Relaxed structures: P-6m2 MoC(10-10) on Im-3m W(100)

5 cells of MoC(10-10) on 4 of W(100), with [2-423] along [001]; the film is strained by +0.2% and −2.9% in the plane and +0.8% along its normal. The learned potential PET-MAD placed the film on the substrate, for up to three pairs of terminations. DFT then relaxed up to 6 Å on each side of the interface, with the rest of the substrate held and the rest of the film rigid, and the same atoms of each slab alone.

The interface (25 C, 25 Mo and 32 W atoms), relaxed in r2SCAN+rVV10:
82
Lattice="6.3177 0 0 0 6.3177 0 0 0 38.4" pbc="T T F"
W 1.586 1.579 7.437
W 4.745 1.579 7.437
W 1.586 4.738 7.437
W 4.745 4.738 7.437
W 0.002 0.001 8.832
W 3.161 0.001 8.832
W 0.002 3.159 8.832
W 3.161 3.159 8.832
W 1.58 1.579 10.482
W 4.739 1.579 10.482
W 1.58 4.738 10.482
W 4.739 4.738 10.482
W 0 0 12.026
W 3.159 0 12.026
W 0 3.159 12.026
W 3.159 3.159 12.026
W 1.587 1.569 13.614
W 4.744 1.569 13.611
W 1.582 4.728 13.614
W 4.742 4.729 13.612
W 0.014 3.137 15.184
W 3.165 3.141 15.183
W 0.009 6.303 15.179
W 3.169 6.295 15.18
W 4.688 1.58 16.745
W 4.819 4.681 16.739
W 1.588 1.513 16.757
W 1.599 4.743 16.76
W 6.187 0.07 18.369
W 0.182 2.929 18.384
W 3.016 3.311 18.376
W 3.345 6.159 18.373
C 5.495 1.768 19.997
C 1.62 3.096 20.011
C 4.064 4.417 19.997
C 2.879 0.573 20.188
C 0.355 5.616 20.175
Mo 0.995 1.196 20.927
Mo 3.526 2.463 20.923
Mo 6.032 3.72 20.929
Mo 2.244 4.987 20.925
Mo 4.779 6.25 20.903
C 4.158 1.196 22.601
C 0.36 2.458 22.585
C 2.886 3.718 22.582
C 5.403 4.981 22.603
C 1.621 6.247 22.607
Mo 6.046 0.562 23.45
Mo 2.26 1.826 23.446
Mo 4.781 3.087 23.449
Mo 0.986 4.348 23.447
Mo 3.516 5.612 23.449
C 2.888 0.557 25.123
C 5.415 1.82 25.123
C 1.625 3.084 25.123
C 4.152 4.347 25.123
C 0.361 5.611 25.123
Mo 0.991 1.19 25.98
Mo 3.518 2.454 25.98
Mo 6.045 3.717 25.98
Mo 2.254 4.981 25.98
Mo 4.781 6.244 25.98
C 4.149 1.189 27.662
C 0.359 2.453 27.662
C 2.886 3.716 27.662
C 5.413 4.98 27.662
C 1.622 6.243 27.662
Mo 6.044 0.559 28.518
Mo 2.253 1.823 28.518
Mo 4.781 3.086 28.518
Mo 0.99 4.35 28.518
Mo 3.517 5.613 28.518
C 2.884 0.556 30.236
C 5.411 1.82 30.236
C 1.621 3.083 30.236
C 4.148 4.347 30.236
C 0.357 5.61 30.236
Mo 0.989 1.19 30.969
Mo 3.516 2.453 30.969
Mo 6.043 3.717 30.969
Mo 2.252 4.981 30.969
Mo 4.779 6.244 30.969

The strained slab of P-6m2 MoC(10-10) alone (25 C and 25 Mo atoms), relaxed in r2SCAN+rVV10:
50
Lattice="6.3177 0 0 0 6.3177 0 0 0 24" pbc="T T F"
C 3.158 0.009 6.613
C 5.685 1.272 6.613
C 1.895 2.536 6.614
C 4.422 3.799 6.613
C 0.631 5.063 6.614
Mo 1.263 0.641 7.228
Mo 3.79 1.905 7.228
Mo -0.001 3.168 7.228
Mo 2.527 4.432 7.228
Mo 5.054 5.695 7.228
C 4.422 0.64 8.945
C 0.631 1.904 8.945
C 3.159 3.167 8.945
C 5.686 4.431 8.945
C 1.895 5.694 8.945
Mo 0 0.009 9.783
Mo 2.527 1.273 9.783
Mo 5.054 2.536 9.783
Mo 1.263 3.8 9.783
Mo 3.79 5.063 9.783
C 3.16 0.008 11.461
C 5.687 1.272 11.461
C 1.896 2.535 11.461
C 4.423 3.799 11.461
C 0.633 5.062 11.461
Mo 1.262 0.642 12.317
Mo 3.789 1.906 12.317
Mo 6.316 3.169 12.317
Mo 2.526 4.433 12.317
Mo 5.053 5.696 12.317
C 4.421 0.641 14
C 0.63 1.904 14
C 3.157 3.168 14
C 5.684 4.431 14
C 1.894 5.695 14
Mo 6.315 0.011 14.855
Mo 2.525 1.274 14.855
Mo 5.052 2.538 14.855
Mo 1.261 3.802 14.855
Mo 3.788 5.065 14.855
C 3.156 0.008 16.573
C 5.683 1.272 16.573
C 1.892 2.535 16.573
C 4.419 3.799 16.573
C 0.629 5.062 16.573
Mo 1.26 0.642 17.306
Mo 3.787 1.905 17.306
Mo 6.314 3.169 17.306
Mo 2.524 4.432 17.306
Mo 5.051 5.696 17.306
